Relaxed structures from a DFT study of interstitial H in amorphous Ga-Zn oxide (Ga:Zn = 1:2)

They can include metastable forms and reference structures, such as a clean host or a free molecule. Learned potentials proposed many of the starting structures, and made any amorphous part.

A periodic cell (Ga24HO84Zn48, charge -1), relaxed in HSE06:
157
Lattice="12.448 0 0 0 12.448 0 0 0 12.448" pbc="T T T"
Zn 6.069 10.536 0.033
O 6.451 0.041 0.105
Zn 8.912 2.754 0.145
Zn 6.442 4.381 0.142
Zn 12.294 10.455 0.087
Ga 8.305 12.263 0.23
Ga 11.735 4.371 0.292
Ga 8.977 5.797 0.339
O 10.786 5.932 0.261
Zn 9.349 9.009 0.288
O 11.411 12.162 0.292
Zn 4.765 7.316 0.47
O 10.788 2.863 0.608
Zn 11.916 7.408 0.703
O 2.978 12.408 0.704
O 2.909 7.569 0.827
Zn 12.038 1.454 0.939
Ga 2.465 1.702 0.922
O 7.061 2.693 0.908
O 4.028 2.587 1.221
O 6.052 6.034 1.191
O 5.712 9.03 1.16
Zn 5.573 1.365 1.265
O 0.674 4.764 1.368
Zn 7.181 7.716 1.515
Zn 2.218 10.761 1.477
O 8.967 12.046 1.88
O 8.671 5.335 2.121
O 8.738 8.654 2.073
O 0.337 10.757 2.109
O 1.151 1.996 2.249
Zn 10.836 11.64 2.265
O 12.376 7.888 2.495
Zn 2.627 6.913 2.655
Zn 7.356 2.561 2.842
Ga 4.937 9.542 2.789
O 3.507 10.649 2.843
Zn 6.851 5.399 2.897
Ga 0.963 3.954 2.966
O 6.347 0.88 3.05
Zn 4.182 3.36 3.078
O 9.197 2.566 3.17
O 2.709 4.701 3.215
Zn 7.593 11.836 3.193
O 4.308 7.861 3.337
O 11.438 0.708 3.417
Ga 12.404 9.513 3.375
Zn 9.754 4.397 3.453
O 6.375 10.404 3.508
O 6.041 3.813 3.672
Ga 9.294 8.712 3.746
O 10.648 10.105 3.698
O 11.727 4.615 3.847
Zn 11.915 6.528 3.819
Ga 0.687 1.183 3.873
Zn 3.458 12.14 4.027
O 7.016 6.916 4.113
Ga 9.97 1.414 4.296
O 3.856 1.791 4.269
O 1.523 6.828 4.402
O 10.202 7.291 4.542
O 1.015 2.852 4.66
O 1.645 12.389 4.709
Zn 5.622 1.067 4.846
Ga 5.364 7.361 4.78
O 8.96 12.386 4.818
Zn 2.717 5.42 5.024
O 0.737 9.608 5.046
O 8.573 4.517 5.246
O 8.415 9.377 5.22
Zn 8.443 6.441 5.349
Zn 6.533 10.261 5.404
Zn 9.842 10.778 5.427
Zn 6.783 3.722 5.521
O 4.551 5.909 5.51
O 4.729 11.833 5.521
Zn 2.692 2.413 5.696
Zn 11.992 3.64 5.746
O 10.539 2.288 5.801
Ga 1.234 8.017 5.803
O 5.437 8.764 5.905
O 6.939 1.741 6.114
Zn 0.995 11.294 6.152
Zn 10.564 7.997 6.437
Zn 8.291 0.417 6.631
O 2.797 4.252 6.62
O 12.293 7.363 6.725
Zn 9.431 3.567 6.768
H 11.341 4.938 6.761
O 2.595 7.946 7.014
Zn 3.989 9.314 6.973
O 7.375 11.094 7.034
Ga 3.742 12.229 7.003
Ga 4.46 5.067 7.134
O 8.85 7.208 7.09
O 10.251 9.858 7.097
O 2.778 1.298 7.24
O 5.784 3.882 7.205
O 2.584 10.779 7.27
Zn 8.268 9.147 7.369
O 12.056 12.042 7.379
O 0.069 2.792 7.509
Ga 11.462 1.342 7.882
Zn 6.037 2.086 7.87
O 9.591 1.067 7.956
Zn 11.923 5.949 7.996
Zn 1.606 3.778 8.069
O 5.073 0.345 8.228
O 9.07 4.275 8.435
Ga 11.265 10.683 8.39
Ga 6.169 11.299 8.415
O 5.048 9.897 8.494
O 4.128 6.143 8.556
Ga 9.043 6.116 8.615
Ga 2.553 7.079 8.61
O 1.259 5.764 8.909
Zn 2.968 1.173 9.172
O 10.68 6.778 9.235
O 0.024 9.576 9.199
Zn 1.805 10.325 9.151
O 7.974 9.076 9.336
O 7.424 6.095 9.447
Zn 8.61 1.194 9.549
O 6.999 2.234 9.57
O 2.191 2.902 9.696
O 11.791 1.397 9.785
O 10.188 11.216 9.813
O 7.271 11.932 9.762
Zn 7.437 4.167 9.856
O 2.672 8.411 9.948
O 2.272 11.982 9.962
Ga 8.502 10.584 10.145
Zn 4.581 9.137 10.157
Zn 11.607 8.125 10.269
Zn 4.776 5.863 10.367
Ga 0.589 2.492 10.533
Zn 7.267 7.629 10.526
Zn 6.072 0.961 10.747
Ga 1.327 5.477 10.82
O 4.168 1.316 10.911
O 5.545 4.194 10.896
Zn 10.864 0.23 10.981
O 0.012 4.211 10.999
O 5.339 7.605 11.041
Zn 3.796 3.334 11.081
O 3.038 5.178 11.239
O 4.597 10.687 11.301
O 0.651 7.125 11.44
Ga 3.38 12.033 11.399
O 9.054 1.017 11.493
O 8.353 4.431 11.729
Ga 2.085 8.265 11.789
O 8.217 10.483 11.985
O 1.126 1.822 12.126
O 11.144 8.943 12.074
O 8.266 7.419 12.214
O 1.685 9.988 12.178

A periodic cell (Ga24HO84Zn48, charge -1), relaxed in r2SCAN:
157
Lattice="12.448 0 0 0 12.448 0 0 0 12.448" pbc="T T T"
Zn 8.848 2.712 0.03
O 6.442 0.032 0.101
Zn 6.084 10.488 0.079
Zn 12.307 10.46 0.119
Ga 8.3 12.259 0.24
Ga 11.754 4.339 0.297
Zn 6.447 4.388 0.324
Ga 8.952 5.811 0.277
O 10.784 5.899 0.347
Zn 9.295 8.956 0.269
O 11.329 12.111 0.297
Zn 4.805 7.272 0.511
Zn 11.906 7.404 0.747
O 2.974 12.4 0.668
O 2.94 7.544 0.842
O 10.642 2.981 0.908
Ga 2.362 1.65 0.952
O 7.099 2.67 1.004
Zn 11.903 1.417 1.123
O 3.973 2.58 1.115
O 0.832 4.648 1.202
O 5.703 8.989 1.211
Zn 5.549 1.354 1.258
O 6.034 6.002 1.325
Zn 2.222 10.753 1.447
Zn 7.135 7.668 1.798
O 8.923 12.069 1.911
O 8.632 5.249 2.034
O 8.777 8.601 2.073
O 0.364 10.75 2.126
Zn 10.79 11.534 2.214
O 1.23 1.978 2.387
O 0.011 7.888 2.505
Zn 9.942 3.999 2.613
Zn 2.576 6.881 2.655
Ga 1.143 3.87 2.841
Ga 4.859 9.545 2.801
O 3.461 10.69 2.851
O 6.294 0.826 3.04
O 11.397 0.819 3.011
Zn 7.373 2.459 2.955
Zn 4.219 3.343 3.046
Zn 6.951 5.279 3.057
O 2.798 4.736 3.166
Zn 7.542 11.776 3.202
O 11.713 4.654 3.36
O 4.157 7.902 3.391
Ga 0.025 9.514 3.409
O 6.329 10.358 3.521
O 9.127 2.61 3.642
O 6.031 3.728 3.728
Ga 9.369 8.756 3.73
O 10.699 10.141 3.707
Zn 11.886 6.574 3.831
O 6.908 7.05 3.927
Zn 3.339 12.193 4.02
Ga 0.457 1.231 4.111
O 3.811 1.79 4.242
Ga 10.081 1.238 4.299
H 11.472 4.361 4.305
O 1.446 6.709 4.433
O 10.225 7.323 4.57
O 1.022 3.009 4.67
O 1.532 12.363 4.722
Zn 5.557 1.031 4.836
Ga 5.261 7.34 4.758
O 8.935 12.32 4.802
Zn 2.677 5.326 5.038
O 0.674 9.481 5.142
O 8.408 9.389 5.166
Zn 8.252 6.728 5.324
O 8.205 4.829 5.365
Zn 6.494 10.211 5.408
O 11.454 1.326 5.55
O 4.538 5.853 5.526
Zn 9.85 10.758 5.475
O 4.667 11.804 5.493
Zn 2.671 2.425 5.693
Zn 6.751 3.668 5.659
Zn 11.928 3.324 5.927
Ga 1.132 7.848 5.884
O 5.415 8.701 5.942
O 6.846 1.684 6.133
Zn 9.893 4.409 6.082
Zn 0.981 11.22 6.165
Zn 10.578 7.94 6.508
Zn 8.243 0.414 6.595
O 2.775 4.235 6.678
O 12.204 7.024 6.738
Zn 3.941 9.254 6.986
O 7.342 11.055 7.034
Ga 3.72 12.201 7.002
O 8.751 7.369 7.087
O 2.52 7.887 7.068
O 10.274 9.82 7.111
O 2.797 1.304 7.237
Ga 4.433 5.046 7.184
O 2.59 10.733 7.278
O 5.732 3.833 7.352
Zn 8.239 9.23 7.41
O 0.079 2.753 7.649
O 12.207 11.903 7.555
O 9.631 1.003 7.837
Ga 11.521 1.198 7.802
Zn 5.974 2.016 7.909
O 10.115 4.886 7.944
Zn 1.616 3.777 8.159
O 5.055 0.288 8.253
Zn 11.77 5.874 8.298
Ga 6.143 11.235 8.443
O 5.011 9.839 8.515
Ga 11.291 10.577 8.452
O 4.076 6.096 8.629
Ga 9.095 6.272 8.582
Ga 2.486 7.032 8.674
O 1.195 5.708 9.01
Zn 2.997 1.2 9.175
O 0.097 9.517 9.248
Zn 1.819 10.352 9.157
O 10.579 7.101 9.348
O 7.51 5.926 9.378
O 7.848 9.038 9.37
Zn 8.675 1.138 9.458
O 7.078 2.24 9.561
O 7.294 11.924 9.741
O 11.722 1.318 9.775
O 2.148 2.847 9.794
O 10.162 11.113 9.837
Zn 7.2 4.144 10.001
O 2.68 8.356 9.999
O 2.308 11.995 9.965
Zn 4.593 9.058 10.183
Ga 8.461 10.517 10.179
Zn 11.637 8.214 10.407
Ga 0.522 2.397 10.548
Zn 4.617 5.784 10.473
Zn 7.233 7.495 10.492
Zn 6.134 0.933 10.735
O 4.235 1.293 10.893
Ga 1.282 5.392 10.93
Zn 10.869 0.132 10.973
O 12.347 4.145 10.979
O 5.515 4.179 11.073
O 5.335 7.502 11.051
O 4.631 10.63 11.316
Zn 3.798 3.236 11.368
O 2.988 5.064 11.351
Ga 3.449 12.015 11.38
O 9.052 1.006 11.468
O 0.637 7.077 11.515
O 8.344 4.404 11.692
Ga 2.086 8.229 11.821
O 8.188 10.469 12.021
O 0.919 1.797 12.236
O 8.207 7.399 12.194
O 11.133 8.953 12.181
O 1.674 9.964 12.173

A periodic cell (Ga24HO84Zn48, charge -1), relaxed in HSE06:
157
Lattice="12.448 0 0 0 12.448 0 0 0 12.448" pbc="T T T"
Zn 8.854 2.716 0.036
O 6.441 0.035 0.091
Zn 12.311 10.443 0.133
Zn 6.08 10.49 0.068
Ga 8.291 12.257 0.233
Ga 11.76 4.34 0.304
Zn 6.458 4.396 0.321
Ga 8.957 5.809 0.281
Zn 9.28 8.952 0.263
O 11.344 12.105 0.296
O 10.784 5.89 0.361
Zn 4.824 7.29 0.501
Zn 11.897 7.404 0.748
O 2.963 12.399 0.656
O 2.952 7.524 0.832
O 10.648 2.985 0.906
Ga 2.359 1.642 0.955
O 7.1 2.672 1.002
Zn 11.905 1.418 1.12
O 3.967 2.571 1.113
O 0.831 4.636 1.215
O 5.71 9.001 1.22
Zn 5.558 1.357 1.256
O 6.041 6.009 1.326
Zn 2.224 10.752 1.446
Zn 7.132 7.673 1.817
O 8.917 12.052 1.896
O 8.626 5.237 2.027
O 8.785 8.585 2.071
O 0.369 10.74 2.131
Zn 10.79 11.539 2.21
O 1.234 1.97 2.388
O 12.427 7.892 2.512
Zn 9.946 4.003 2.62
Zn 2.615 6.855 2.647
Ga 1.146 3.858 2.843
Ga 4.868 9.552 2.808
O 3.478 10.699 2.838
O 6.295 0.831 3.039
O 11.399 0.817 3.002
Zn 7.37 2.463 2.952
Zn 4.217 3.336 3.051
Zn 6.948 5.286 3.056
O 2.794 4.731 3.172
Zn 7.544 11.786 3.2
O 11.719 4.655 3.366
O 4.168 7.91 3.39
Ga 0.02 9.511 3.41
O 6.333 10.365 3.528
O 9.13 2.599 3.626
O 6.032 3.73 3.723
Ga 9.385 8.748 3.72
O 10.699 10.139 3.701
Zn 11.894 6.57 3.839
O 6.901 7.047 3.939
Zn 3.337 12.182 4.032
Ga 0.453 1.224 4.106
O 3.814 1.793 4.248
Ga 10.088 1.24 4.29
H 11.477 4.363 4.297
O 1.452 6.725 4.436
O 10.224 7.321 4.567
O 1.023 2.997 4.659
O 1.532 12.369 4.724
Zn 5.555 1.027 4.836
Ga 5.256 7.338 4.76
O 8.943 12.327 4.801
Zn 2.663 5.33 5.04
O 0.667 9.485 5.141
O 8.424 9.374 5.155
Zn 8.259 6.723 5.326
O 8.202 4.829 5.381
Zn 6.524 10.17 5.406
O 11.461 1.303 5.529
O 4.521 5.864 5.53
Zn 9.846 10.752 5.461
O 4.655 11.815 5.501
Zn 2.667 2.417 5.693
Zn 6.745 3.672 5.657
Zn 11.929 3.292 5.927
Ga 1.133 7.859 5.883
O 5.404 8.699 5.938
O 6.849 1.685 6.132
Zn 9.889 4.397 6.097
Zn 0.981 11.23 6.167
Zn 10.573 7.946 6.496
Zn 8.249 0.419 6.588
O 2.763 4.234 6.674
O 12.203 7.037 6.727
Zn 3.939 9.256 6.993
O 7.355 11.047 7.029
Ga 3.725 12.208 7.011
O 8.757 7.368 7.09
O 2.505 7.902 7.08
O 10.276 9.827 7.109
O 2.811 1.31 7.247
Ga 4.417 5.043 7.175
O 5.708 3.83 7.334
O 2.59 10.748 7.283
Zn 8.26 9.227 7.43
O 12.202 11.906 7.567
O 0.076 2.735 7.654
O 9.634 1.008 7.843
Ga 11.519 1.194 7.836
Zn 5.981 2.022 7.902
O 10.118 4.887 7.96
O 5.067 0.285 8.248
Zn 1.608 3.772 8.159
Zn 11.764 5.893 8.288
Ga 6.15 11.235 8.425
O 5.019 9.844 8.51
Ga 11.281 10.58 8.451
O 4.061 6.089 8.618
Ga 9.103 6.273 8.581
Ga 2.482 7.03 8.674
O 1.189 5.713 9.007
Zn 1.797 10.378 9.146
Zn 2.975 1.206 9.185
O 10.579 7.116 9.341
O 0.086 9.532 9.255
O 7.524 5.927 9.376
O 7.851 9.048 9.377
Zn 8.673 1.149 9.462
O 7.077 2.246 9.556
O 7.292 11.925 9.729
O 11.72 1.321 9.795
O 2.131 2.849 9.796
O 10.154 11.117 9.832
Zn 7.203 4.151 10.012
O 2.682 8.334 10.009
O 2.306 11.998 9.976
Zn 4.58 9.064 10.176
Ga 8.456 10.529 10.176
Zn 11.64 8.214 10.412
Zn 4.607 5.791 10.463
Zn 7.236 7.491 10.489
Ga 0.517 2.405 10.561
Zn 6.127 0.927 10.716
O 4.232 1.295 10.889
Ga 1.277 5.394 10.919
Zn 10.862 0.125 10.981
O 12.349 4.149 10.99
O 5.338 7.507 11.04
O 5.515 4.194 11.076
O 2.979 5.065 11.334
O 4.625 10.633 11.312
Zn 3.806 3.247 11.381
Ga 3.454 12.022 11.377
O 9.05 1.004 11.473
O 0.639 7.072 11.519
O 8.348 4.405 11.696
Ga 2.09 8.213 11.825
O 8.183 10.473 12.012
O 0.924 1.811 12.242
O 8.215 7.388 12.186
O 11.125 8.949 12.184
O 1.673 9.938 12.186

A periodic cell (Ga24HO84Zn48, charge -1), relaxed in r2SCAN:
157
Lattice="12.448 0 0 0 12.448 0 0 0 12.448" pbc="T T T"
O 6.477 0.026 0.133
Zn 8.837 2.724 0.091
Ga 11.65 4.349 0.054
Zn 6.064 10.531 0.053
Zn 12.287 10.481 0.103
Zn 6.449 4.407 0.249
O 10.797 5.958 0.209
Ga 8.967 5.818 0.26
Zn 9.372 8.994 0.295
Ga 8.336 12.221 0.263
O 11.365 12.173 0.332
Zn 4.753 7.288 0.508
O 0.88 4.727 0.695
Zn 11.987 7.407 0.712
O 2.911 12.433 0.676
Ga 2.405 1.729 0.812
O 10.69 2.99 0.815
O 2.928 7.67 0.856
Zn 11.935 1.473 1.04
O 7.071 2.711 0.981
O 4.013 2.604 1.114
O 6.087 6.059 1.247
O 5.722 9.028 1.172
Zn 5.584 1.372 1.286
Zn 7.191 7.726 1.484
Zn 2.205 10.781 1.483
O 8.998 12.04 1.925
O 8.692 5.212 1.997
O 8.735 8.646 2.074
O 0.325 10.752 2.115
O 1.204 2.176 2.21
Zn 10.855 11.589 2.336
O 0.275 7.859 2.442
Ga 1.116 4.127 2.461
Zn 10.142 4.135 2.683
Zn 2.434 7.33 2.77
Ga 4.957 9.549 2.812
O 3.531 10.673 2.804
Zn 7.409 2.556 2.932
Zn 4.193 3.398 3.04
Zn 6.968 5.389 2.951
O 6.397 0.868 3.054
O 2.722 4.754 3.105
O 11.936 4.639 3.185
Zn 7.629 11.802 3.236
O 11.489 0.852 3.256
O 9.214 2.639 3.436
O 4.295 7.883 3.365
Ga 0.041 9.481 3.397
O 6.398 10.392 3.555
O 6.051 3.819 3.68
O 10.698 9.991 3.692
Zn 11.955 6.482 3.798
Ga 9.313 8.573 3.774
Ga 0.735 1.337 3.86
Zn 3.418 12.146 4.009
O 3.865 1.815 4.213
O 7.107 6.841 4.216
O 10.192 7.047 4.283
Ga 10.102 1.409 4.397
O 1.364 6.821 4.59
O 1.587 12.392 4.599
Zn 5.598 1.03 4.824
O 1.086 2.86 4.797
Ga 5.404 7.301 4.776
O 9.118 12.342 4.87
Zn 2.64 5.426 4.964
O 0.835 9.613 5.043
O 8.463 9.344 5.226
Zn 8.728 6.222 5.346
Zn 6.57 10.154 5.443
O 4.505 5.874 5.475
Zn 9.958 10.657 5.459
O 4.68 11.828 5.497
Zn 6.674 3.694 5.585
Zn 2.784 2.449 5.711
O 8.417 4.399 5.776
O 10.832 2.174 5.929
Zn 12.229 3.578 5.929
O 5.38 8.718 5.911
Ga 0.819 8.015 6.049
O 6.875 1.675 6.132
Zn 0.98 11.313 6.088
H 12.299 5.972 6.379
Zn 8.239 0.358 6.597
O 2.764 4.28 6.621
O 11.7 5.255 6.628
Zn 3.869 9.214 6.937
Zn 9.406 3.314 6.967
O 9.123 7.175 7.043
O 7.382 11.059 7.032
Ga 3.709 12.206 6.994
Ga 4.415 5.094 7.135
O 2.373 7.947 7.113
O 2.766 1.302 7.242
Zn 11.08 7.781 7.15
O 10.349 9.787 7.165
O 2.541 10.771 7.243
O 5.656 3.816 7.279
Zn 8.434 9.036 7.299
O 12.019 12.096 7.326
Ga 11.424 1.394 7.817
O 9.47 1.31 7.892
Zn 5.987 2.028 7.89
O 0.014 2.994 7.921
O 5.044 0.295 8.245
Zn 1.772 3.88 8.204
Ga 11.293 10.746 8.411
Ga 6.14 11.227 8.388
Ga 9.173 6.09 8.546
O 4.975 9.854 8.462
O 9.772 4.341 8.558
O 4.1 6.173 8.575
Zn 11.672 4.935 8.731
Ga 2.454 7.036 8.687
O 1.279 5.675 9.122
O 10.851 6.897 9.086
Zn 1.853 10.315 9.124
Zn 3.068 1.173 9.173
O 7.545 5.969 9.342
O 7.977 9.008 9.273
O 0.04 9.646 9.259
Zn 8.604 1.123 9.562
O 7.013 2.234 9.577
O 11.737 1.272 9.744
O 2.255 2.853 9.782
O 10.105 11.289 9.751
O 7.243 11.89 9.751
O 2.288 11.992 9.934
Zn 7.312 4.148 9.954
O 2.676 8.426 9.979
Zn 4.611 9.077 10.144
Ga 8.473 10.517 10.116
Zn 11.713 8.123 10.298
Ga 0.565 2.402 10.396
Zn 4.69 5.824 10.396
Zn 7.264 7.533 10.425
Zn 6.096 0.891 10.746
O 12.303 4.173 10.736
O 4.215 1.267 10.937
Zn 10.867 0.171 11.008
O 5.578 4.211 10.984
O 5.372 7.544 11.042
Ga 1.367 5.375 11.123
Zn 3.873 3.257 11.268
O 4.602 10.641 11.303
O 3.119 5.098 11.371
Ga 3.367 11.976 11.393
O 9.051 1.015 11.516
O 0.691 7.13 11.488
O 8.382 4.408 11.677
Ga 2.106 8.328 11.803
O 8.244 10.463 11.973
O 0.948 1.855 12.113
O 8.263 7.429 12.142
O 11.172 8.938 12.099
O 1.681 10.06 12.16

A periodic cell (Ga24HO84Zn48, charge -1), relaxed in HSE06:
157
Lattice="12.448 0 0 0 12.448 0 0 0 12.448" pbc="T T T"
Zn 6.061 10.532 0.043
O 6.478 0.027 0.123
Zn 8.842 2.728 0.088
Ga 11.656 4.355 0.057
Zn 12.287 10.474 0.114
Zn 6.454 4.408 0.249
O 10.795 5.952 0.221
Ga 8.969 5.816 0.265
Zn 9.361 8.993 0.287
Ga 8.33 12.22 0.253
O 11.378 12.178 0.331
Zn 4.763 7.3 0.508
O 0.884 4.724 0.693
Zn 11.983 7.408 0.711
O 2.899 12.432 0.662
Ga 2.407 1.723 0.818
O 10.698 2.994 0.804
O 2.932 7.667 0.852
Zn 11.947 1.48 1.025
O 7.078 2.712 0.982
O 4.011 2.588 1.117
O 6.092 6.063 1.248
O 5.728 9.037 1.178
Zn 5.598 1.373 1.284
Zn 7.195 7.732 1.484
Zn 2.204 10.785 1.478
O 8.994 12.027 1.908
O 8.689 5.207 1.994
O 8.749 8.633 2.073
O 0.326 10.751 2.119
O 1.199 2.169 2.209
Zn 10.856 11.603 2.336
O 0.269 7.871 2.445
Ga 1.116 4.121 2.453
Zn 10.142 4.13 2.682
Zn 2.434 7.359 2.77
Ga 4.963 9.559 2.815
O 3.539 10.678 2.792
Zn 7.415 2.556 2.931
Zn 4.193 3.38 3.045
Zn 6.962 5.387 2.951
O 6.401 0.87 3.055
O 2.716 4.722 3.111
O 11.941 4.645 3.168
Zn 7.631 11.808 3.228
O 11.488 0.849 3.273
O 9.221 2.634 3.44
O 4.297 7.899 3.369
Ga 0.036 9.487 3.399
O 6.4 10.398 3.557
O 6.056 3.812 3.68
O 10.698 9.993 3.689
Zn 11.96 6.482 3.794
Ga 9.33 8.572 3.767
Ga 0.732 1.335 3.858
Zn 3.41 12.133 4.022
O 3.863 1.809 4.223
O 7.089 6.834 4.219
O 10.194 7.046 4.281
Ga 10.104 1.411 4.406
O 1.377 6.831 4.578
O 1.581 12.394 4.599
Zn 5.594 1.025 4.823
O 1.077 2.846 4.8
Ga 5.395 7.3 4.777
O 9.124 12.347 4.875
Zn 2.637 5.419 4.955
O 0.827 9.616 5.042
O 8.473 9.329 5.218
Zn 8.715 6.237 5.349
Zn 6.588 10.124 5.437
O 4.493 5.88 5.478
Zn 9.949 10.651 5.453
O 4.673 11.83 5.501
Zn 6.678 3.698 5.591
Zn 2.773 2.438 5.715
O 8.415 4.41 5.777
O 10.819 2.176 5.938
Zn 12.232 3.558 5.948
O 5.38 8.711 5.91
Ga 0.833 8.016 6.039
O 6.873 1.674 6.131
Zn 0.987 11.318 6.094
H 12.302 5.972 6.377
Zn 8.239 0.361 6.594
O 2.755 4.277 6.62
O 11.725 5.247 6.637
Zn 3.876 9.211 6.944
Zn 9.418 3.331 6.96
O 7.388 11.053 7.025
Ga 3.719 12.203 7.001
Ga 4.402 5.091 7.127
O 9.122 7.174 7.051
O 2.372 7.953 7.122
O 2.778 1.293 7.245
Zn 11.078 7.78 7.152
O 10.347 9.795 7.165
O 2.547 10.776 7.247
O 5.638 3.816 7.269
Zn 8.446 9.035 7.309
O 12.02 12.099 7.34
Ga 11.418 1.391 7.836
O 9.475 1.3 7.901
Zn 5.987 2.031 7.884
O 0.012 2.982 7.929
O 5.055 0.287 8.242
Zn 1.762 3.891 8.208
Ga 11.287 10.748 8.41
Ga 6.148 11.224 8.374
Ga 9.176 6.091 8.547
O 4.986 9.854 8.461
O 9.775 4.348 8.555
O 4.086 6.161 8.569
Zn 11.669 4.948 8.733
Ga 2.451 7.035 8.687
O 1.276 5.682 9.126
O 10.844 6.899 9.094
Zn 1.843 10.319 9.121
Zn 3.04 1.168 9.175
O 7.554 5.972 9.343
O 7.978 9.016 9.28
O 0.033 9.647 9.251
Zn 8.595 1.131 9.563
O 7.008 2.237 9.573
O 7.246 11.888 9.738
O 11.74 1.279 9.758
O 2.248 2.853 9.779
O 10.11 11.28 9.757
O 2.285 11.986 9.941
Zn 7.306 4.155 9.964
O 2.676 8.415 9.985
Zn 4.601 9.083 10.142
Ga 8.474 10.525 10.111
Zn 11.716 8.128 10.301
Ga 0.563 2.413 10.401
Zn 4.683 5.831 10.392
Zn 7.267 7.532 10.424
Zn 6.088 0.883 10.727
O 12.307 4.179 10.742
O 4.21 1.265 10.93
Zn 10.861 0.17 11.009
O 5.575 4.22 10.987
O 5.372 7.549 11.038
Ga 1.365 5.378 11.124
Zn 3.873 3.262 11.251
O 4.597 10.645 11.301
O 3.112 5.099 11.36
Ga 3.371 11.983 11.388
O 9.05 1.012 11.517
O 0.694 7.128 11.493
O 8.382 4.412 11.682
Ga 2.105 8.322 11.805
O 8.24 10.466 11.964
O 0.963 1.873 12.114
O 8.265 7.421 12.144
O 11.168 8.937 12.105
O 1.675 10.044 12.167

A periodic cell (Ga24O84Zn48), relaxed in r2SCAN:
156
Lattice="12.448 0 0 0 12.448 0 0 0 12.448" pbc="T T T"
Zn 6.087 10.536 0.021
O 6.483 0.033 0.099
Zn 12.289 10.508 0.079
Zn 8.886 2.737 0.158
O 11.367 12.189 0.24
Ga 8.349 12.257 0.213
Zn 6.441 4.379 0.284
Ga 11.763 4.369 0.302
Ga 8.989 5.794 0.276
O 10.807 5.936 0.271
Zn 9.34 8.994 0.283
Zn 4.778 7.3 0.498
Zn 11.923 7.426 0.732
O 2.955 12.363 0.693
O 2.936 7.664 0.845
Ga 2.416 1.651 0.859
O 10.71 2.984 0.919
Zn 11.945 1.454 1.016
O 7.07 2.683 0.979
O 4.009 2.554 1.108
O 5.739 9.026 1.133
Zn 5.581 1.338 1.265
O 6.076 6.04 1.256
O 0.715 4.72 1.368
Zn 7.19 7.687 1.487
Zn 2.184 10.735 1.493
O 8.976 12.051 1.884
O 8.718 5.239 2.053
O 8.742 8.591 2.067
O 0.295 10.701 2.133
O 1.164 1.931 2.224
Zn 10.813 11.55 2.258
O 0.006 7.818 2.532
Zn 2.538 7.257 2.692
Zn 10.09 4.14 2.839
Ga 4.964 9.526 2.77
O 3.472 10.562 2.849
Zn 7.358 2.531 2.933
Ga 1.074 3.861 2.936
O 6.348 0.845 3.047
Zn 4.232 3.246 3.035
Zn 6.949 5.356 2.954
O 2.784 4.506 3.246
Zn 7.608 11.802 3.192
O 11.438 0.707 3.291
O 9.174 2.555 3.344
O 4.381 7.839 3.338
Ga 12.343 9.452 3.419
O 6.366 10.408 3.518
O 6.031 3.795 3.693
O 10.584 10.045 3.68
Ga 0.709 1.076 3.841
O 11.788 4.527 3.832
Ga 9.191 8.621 3.791
Zn 11.891 6.468 3.877
Zn 3.433 12.062 4.023
O 7.132 6.893 4.138
O 3.836 1.671 4.222
Ga 10.018 1.323 4.32
O 1.617 6.792 4.364
O 1.069 2.723 4.635
O 10.183 7.237 4.558
O 1.582 12.2 4.646
Zn 5.592 0.969 4.835
Ga 5.461 7.347 4.788
Zn 2.873 5.406 4.922
O 8.961 12.347 4.854
O 0.559 9.439 5.161
O 8.352 9.409 5.225
Zn 8.534 6.239 5.389
Zn 6.468 10.292 5.429
Zn 9.847 10.72 5.429
O 4.691 11.749 5.545
Zn 12.039 3.571 5.592
Zn 6.639 3.667 5.601
O 8.403 4.369 5.6
O 4.652 5.895 5.551
Zn 2.754 2.429 5.663
O 10.731 2.117 5.82
Ga 1.131 7.814 5.843
O 5.42 8.75 5.928
Zn 0.909 11.202 6.145
O 6.808 1.673 6.151
O 12.211 6.786 6.513
Zn 10.635 7.88 6.518
Zn 8.218 0.422 6.631
O 2.819 4.26 6.58
Zn 9.432 3.376 6.854
Zn 3.919 9.278 6.935
Ga 3.666 12.206 6.998
O 8.821 7.241 7.057
O 2.471 7.94 7.066
O 10.317 9.771 7.065
O 7.356 11.104 7.065
O 2.715 1.297 7.213
Ga 4.444 5.075 7.186
O 2.516 10.748 7.248
O 5.718 3.841 7.345
Zn 8.244 9.127 7.311
O 11.947 12.119 7.285
O 12.423 3.11 7.456
Ga 11.421 1.483 7.707
O 9.443 1.452 7.885
Zn 5.939 2.029 7.917
Zn 1.663 3.802 8.05
O 10.14 4.712 8.026
Zn 11.818 5.708 8.187
O 4.987 0.314 8.262
Ga 11.251 10.727 8.34
Ga 6.11 11.272 8.426
O 4.971 9.877 8.479
O 4.085 6.143 8.618
Ga 9.174 6.193 8.565
Ga 2.498 7.071 8.656
O 1.222 5.742 8.967
Zn 1.827 10.334 9.14
Zn 3.001 1.194 9.166
O 10.712 7.053 9.196
O 0.024 9.67 9.201
O 7.906 9.042 9.302
O 7.59 5.91 9.39
Zn 8.582 1.177 9.558
O 11.758 1.439 9.643
O 6.969 2.258 9.602
O 2.171 2.898 9.678
O 10.093 11.323 9.683
O 7.242 11.942 9.756
O 2.264 12 9.94
Zn 7.201 4.149 10.023
O 2.667 8.419 9.97
Ga 8.465 10.552 10.104
Zn 4.614 9.08 10.153
Zn 11.63 8.244 10.314
Zn 7.269 7.511 10.436
Ga 0.566 2.476 10.48
Zn 4.607 5.827 10.468
Zn 6.051 0.93 10.763
Zn 10.902 0.248 10.896
O 4.154 1.298 10.925
Ga 1.286 5.46 10.871
O 12.39 4.19 10.993
O 5.362 7.534 11.033
O 5.491 4.221 11.051
Zn 3.788 3.266 11.304
O 4.619 10.662 11.273
O 2.974 5.098 11.35
Ga 3.364 11.978 11.384
O 9.089 1.055 11.49
O 0.652 7.135 11.482
O 8.349 4.391 11.718
Ga 2.076 8.303 11.797
O 8.252 10.482 11.958
O 1.005 1.81 12.116
O 8.266 7.403 12.148
O 11.155 8.974 12.12
O 1.67 10.035 12.157
